Relaxed surfaces of BaBeSi2S6 (I4/mcm)

Miller indices refer to the conventional cell with roughly a = 7.7 Å, c = 16.1 Å. A slab's termination, or an adsorbate's site, needn't be the most stable one. Unless it was free, the lattice is the bulk crystal's, which may come from another functional.

A (305) slab (12 Ba, 12 Be, 72 S and 24 Si atoms), relaxed in r2SCAN+rVV10:
120
Lattice="7.6663 0 0 -3.8331 31.3861 0 0 0 27.7333" pbc="T T F"
S -2.921 30.66 7.73
S 1.36 2.858 8.101
S 2.846 9.724 8.136
S 0.821 12.718 8.249
S 2.69 6.187 8.379
Si 0.46 1.019 8.52
Ba 0.273 7.959 8.505
S 1.298 16.336 8.539
Be 3.579 7.876 8.628
S 2.853 19.509 8.638
Si 0.431 14.502 8.947
S 2.446 23.089 9.087
S 1.114 26.398 9.345
S 1.031 29.955 9.25
Ba 3.605 28.118 9.45
S 6.608 5.166 9.544
Si 3.324 21.232 9.466
Be 0.266 28.091 9.659
Si 0.091 3.426 9.765
S 6.635 1.564 9.875
Si 3.923 10.15 9.9
S 5.087 11.934 9.885
S 5.072 8.334 10.003
S -1.062 18.629 10.09
Be 0.086 16.876 10.199
S -1.069 15.043 10.326
Ba 3.901 16.966 10.318
S -2.785 25.335 10.56
S 4.817 21.722 10.838
Si 3.721 23.603 10.765
S 2.598 0.713 10.994
Si -0.087 30.292 10.994
S -1.233 28.499 11.058
Ba 3.813 5.572 11.214
Be 0.009 5.603 11.383
S 1.181 7.371 11.366
S 1.151 3.809 11.536
S 2.776 14.128 11.537
Si 3.912 12.333 11.63
S 2.762 10.53 11.662
S 1.075 20.858 11.84
Si -0.025 19.01 11.871
S 1.198 17.274 12.007
Ba 0.013 25.714 12.153
Be 3.814 25.775 12.403
S 2.68 27.574 12.394
S 2.671 23.974 12.54
S 4.927 2.874 12.669
Si 3.761 1.106 12.757
S 1.04 30.674 12.782
S -1.105 9.618 12.915
S 6.46 6.016 13.078
Si -0.029 7.78 13.055
S 5.049 16.298 13.241
Ba 0.071 14.499 13.255
Be 3.894 14.504 13.313
S 5.015 12.709 13.404
S -1.162 19.423 13.65
Si -0.043 21.245 13.63
S -1.196 23.026 13.63
S -2.637 26.163 14.103
Si 3.876 27.945 14.103
S -2.671 29.766 14.083
S 2.652 5.094 14.329
Be 3.773 3.299 14.42
S 2.618 1.505 14.492
Ba -0.071 3.304 14.478
Si 0.029 10.024 14.678
S 1.206 11.787 14.655
S 1.105 8.185 14.818
Si 3.905 16.697 14.977
S 2.793 18.515 14.952
S 2.739 14.929 15.065
S 1.163 25.215 15.194
S 1.153 21.615 15.34
Be 0.019 23.414 15.33
Ba 3.82 23.476 15.581
S 6.469 0.529 15.727
S 2.758 28.331 15.893
Si 3.858 30.179 15.862
Si 3.754 5.47 16.103
S 4.904 7.274 16.072
S 4.891 3.675 16.196
S -1.151 13.994 16.197
S -1.181 10.432 16.367
Be -0.009 12.2 16.35
Ba 3.854 12.231 16.519
S 5.069 17.091 16.74
Si 3.921 18.897 16.739
S 5.066 20.691 16.675
S -0.984 27.467 16.895
Si 0.112 25.587 16.969
S -1.048 23.854 17.173
Ba 3.765 0.837 17.415
S 1.069 2.76 17.407
Be -0.086 0.927 17.534
S -2.771 30.561 17.643
S 2.595 9.469 17.731
S 2.58 5.869 17.848
Si 3.744 7.654 17.833
S 1.031 16.239 17.858
Si -0.091 14.377 17.969
Be 3.567 21.099 18.074
S 1.058 12.637 18.189
Ba 0.228 21.072 18.283
Si 0.509 27.957 18.268
S 2.719 22.791 18.389
S 2.802 19.234 18.483
S 1.388 26.1 18.646
Si 7.236 3.302 18.786
Be 4.087 9.927 19.106
S 0.98 29.68 19.095
S 6.369 1.467 19.195
Ba -0.273 9.844 19.228
Si -0.46 16.785 19.213
S 4.976 11.616 19.354
S 6.846 5.085 19.485
S 4.82 8.079 19.597
S -1.36 14.945 19.633
S -0.912 18.529 20.004
